Relaxed structures from a DFT study of CH3N adsorbed on Mo/N-terminated β-Mo2N(001)

They can include metastable forms and reference structures, such as a clean host or a free molecule. Learned potentials proposed many of the starting structures, and made any amorphous part.

A slab (CH3Mo72N37), relaxed in rev-vdW-DF2 with the first 72 atoms held:
113
Lattice="12.0037 0 0 -3.0009 9.0027 0 0 0 27.5" pbc="T T F"
Mo 1.511 1.5 6
Mo 7.512 1.5 6
Mo -1.49 4.501 6
Mo 4.511 4.501 6
Mo 1.51 7.502 6
Mo 7.512 7.502 6
N 0.01 0 6.094
N 6.012 0 6.094
N 3.011 3.001 6.094
N 9.013 3.001 6.094
N 0.01 6.002 6.094
N 6.012 6.002 6.094
Mo 4.511 1.5 6.189
Mo 10.513 1.5 6.189
Mo 1.511 4.501 6.189
Mo 7.512 4.501 6.189
Mo -1.49 7.502 6.189
Mo 4.511 7.502 6.189
Mo 3.011 0 7.997
Mo 9.013 0 7.997
Mo 0.01 3.001 7.997
Mo 6.012 3.001 7.997
Mo 3.011 6.002 7.997
Mo 9.013 6.002 7.997
N 1.511 1.5 8.091
N 7.512 1.5 8.091
N -1.49 4.501 8.091
N 4.511 4.501 8.091
N 1.51 7.502 8.091
N 7.512 7.502 8.091
Mo 0.01 0 8.185
Mo 6.012 0 8.185
Mo 3.011 3.001 8.185
Mo 9.013 3.001 8.185
Mo 0.01 6.002 8.185
Mo 6.012 6.002 8.185
Mo 4.511 1.5 9.993
Mo 10.513 1.5 9.993
Mo 1.511 4.501 9.993
Mo 7.512 4.501 9.993
Mo -1.49 7.502 9.993
Mo 4.511 7.502 9.993
N 3.011 0 10.088
N 9.013 0 10.088
N 0.01 3.001 10.088
N 6.012 3.001 10.088
N 3.011 6.002 10.088
N 9.013 6.002 10.088
Mo 1.511 1.5 10.182
Mo 7.512 1.5 10.182
Mo -1.49 4.501 10.182
Mo 4.511 4.501 10.182
Mo 1.51 7.502 10.182
Mo 7.512 7.502 10.182
Mo 0.01 0 11.99
Mo 6.012 0 11.99
Mo 3.011 3.001 11.99
Mo 9.013 3.001 11.99
Mo 0.01 6.002 11.99
Mo 6.012 6.002 11.99
N 4.511 1.5 12.084
N 10.513 1.5 12.084
N 1.511 4.501 12.084
N 7.512 4.501 12.084
N -1.49 7.502 12.084
N 4.511 7.502 12.084
Mo 3.011 0 12.178
Mo 9.013 0 12.178
Mo 0.01 3.001 12.178
Mo 6.012 3.001 12.178
Mo 3.011 6.002 12.178
Mo 9.013 6.002 12.178
N 5.997 0.017 14.055
N 3.01 3.008 14.06
N 9.025 2.988 14.079
N 0.011 5.994 14.06
N 5.999 6.013 14.079
N -2.977 8.984 14.056
Mo 1.522 1.491 14.154
Mo 4.457 1.457 14.246
Mo 7.51 1.514 14.176
Mo -1.49 4.495 14.18
Mo 4.51 4.51 14.182
Mo 7.514 4.502 14.173
Mo 1.498 7.51 14.153
Mo 7.516 7.487 14.174
Mo 10.514 1.482 14.252
Mo 1.51 4.499 14.28
Mo -1.443 7.538 14.252
Mo 4.51 7.518 14.251
Mo 3.01 0 15.995
Mo -0.007 2.974 15.996
Mo 6.112 3.112 16.047
Mo 8.913 5.891 16.046
Mo 3.026 6.026 15.997
Mo 6.009 8.999 15.998
Mo 0.01 0.002 16.053
Mo 6.014 0.003 16.052
Mo 3.018 2.992 16.059
Mo 8.891 3.12 16.084
Mo 6.142 5.888 16.086
Mo 0.011 6.01 16.06
N 1.522 1.489 16.332
N 7.511 1.459 16.333
N -1.434 4.491 16.328
N 4.456 4.517 16.333
N 1.503 7.517 16.331
N 7.52 7.545 16.33
N 7.489 4.481 17.189
C 7.48 4.463 18.672
H 7.83 3.489 19.056
H 6.46 4.629 19.063
H 8.135 5.247 19.088

A slab (CH3Mo72N37), relaxed in rev-vdW-DF2 with the first 72 atoms held:
113
Lattice="12.0037 0 0 -3.0009 9.0027 0 0 0 27.5" pbc="T T F"
Mo 1.511 1.5 6
Mo 7.512 1.5 6
Mo -1.49 4.501 6
Mo 4.511 4.501 6
Mo 1.51 7.502 6
Mo 7.512 7.502 6
N 0.01 0 6.094
N 6.012 0 6.094
N 3.011 3.001 6.094
N 9.013 3.001 6.094
N 0.01 6.002 6.094
N 6.012 6.002 6.094
Mo 4.511 1.5 6.189
Mo 10.513 1.5 6.189
Mo 1.511 4.501 6.189
Mo 7.512 4.501 6.189
Mo -1.49 7.502 6.189
Mo 4.511 7.502 6.189
Mo 3.011 0 7.997
Mo 9.013 0 7.997
Mo 0.01 3.001 7.997
Mo 6.012 3.001 7.997
Mo 3.011 6.002 7.997
Mo 9.013 6.002 7.997
N 1.511 1.5 8.091
N 7.512 1.5 8.091
N -1.49 4.501 8.091
N 4.511 4.501 8.091
N 1.51 7.502 8.091
N 7.512 7.502 8.091
Mo 0.01 0 8.185
Mo 6.012 0 8.185
Mo 3.011 3.001 8.185
Mo 9.013 3.001 8.185
Mo 0.01 6.002 8.185
Mo 6.012 6.002 8.185
Mo 4.511 1.5 9.993
Mo 10.513 1.5 9.993
Mo 1.511 4.501 9.993
Mo 7.512 4.501 9.993
Mo -1.49 7.502 9.993
Mo 4.511 7.502 9.993
N 3.011 0 10.088
N 9.013 0 10.088
N 0.01 3.001 10.088
N 6.012 3.001 10.088
N 3.011 6.002 10.088
N 9.013 6.002 10.088
Mo 1.511 1.5 10.182
Mo 7.512 1.5 10.182
Mo -1.49 4.501 10.182
Mo 4.511 4.501 10.182
Mo 1.51 7.502 10.182
Mo 7.512 7.502 10.182
Mo 0.01 0 11.99
Mo 6.012 0 11.99
Mo 3.011 3.001 11.99
Mo 9.013 3.001 11.99
Mo 0.01 6.002 11.99
Mo 6.012 6.002 11.99
N 4.511 1.5 12.084
N 10.513 1.5 12.084
N 1.511 4.501 12.084
N 7.512 4.501 12.084
N -1.49 7.502 12.084
N 4.511 7.502 12.084
Mo 3.011 0 12.178
Mo 9.013 0 12.178
Mo 0.01 3.001 12.178
Mo 6.012 3.001 12.178
Mo 3.011 6.002 12.178
Mo 9.013 6.002 12.178
N 0.005 0.015 14.048
N 6.011 -0.001 14.051
N 3.02 2.995 14.059
N 9.014 3.004 14.07
N 0.012 5.994 14.065
N 6.014 6.005 14.055
Mo 1.498 7.496 14.123
Mo 7.511 7.502 14.148
Mo 1.519 1.493 14.176
Mo 7.521 1.498 14.164
Mo 4.57 1.553 14.23
Mo -1.453 4.509 14.191
Mo 4.536 4.483 14.151
Mo -1.518 7.5 14.217
Mo 10.529 1.522 14.273
Mo 1.506 4.492 14.26
Mo 7.508 4.502 14.268
Mo 4.497 7.5 14.258
Mo 6.024 0.044 16.049
Mo 9.014 -0.001 15.979
Mo 0.025 3.046 16.012
Mo 6.016 2.991 15.987
Mo 3.028 5.977 15.975
Mo 8.981 5.993 15.958
Mo 11.998 0.012 16.052
Mo 3.01 2.987 16.053
Mo 9.009 2.993 16.066
Mo 5.964 6.011 16.052
Mo -0.125 6.144 16.148
Mo -0.03 8.893 16.096
N 1.621 7.47 16.218
N 1.498 1.513 16.335
N 7.529 1.509 16.347
N 4.526 4.466 16.336
N 7.494 7.495 16.3
N 10.49 4.499 16.354
N -0.694 7.605 17.491
H -2.447 8.614 18.27
C -1.767 7.724 18.443
H 9.586 6.823 18.497
H -1.368 7.9 19.461
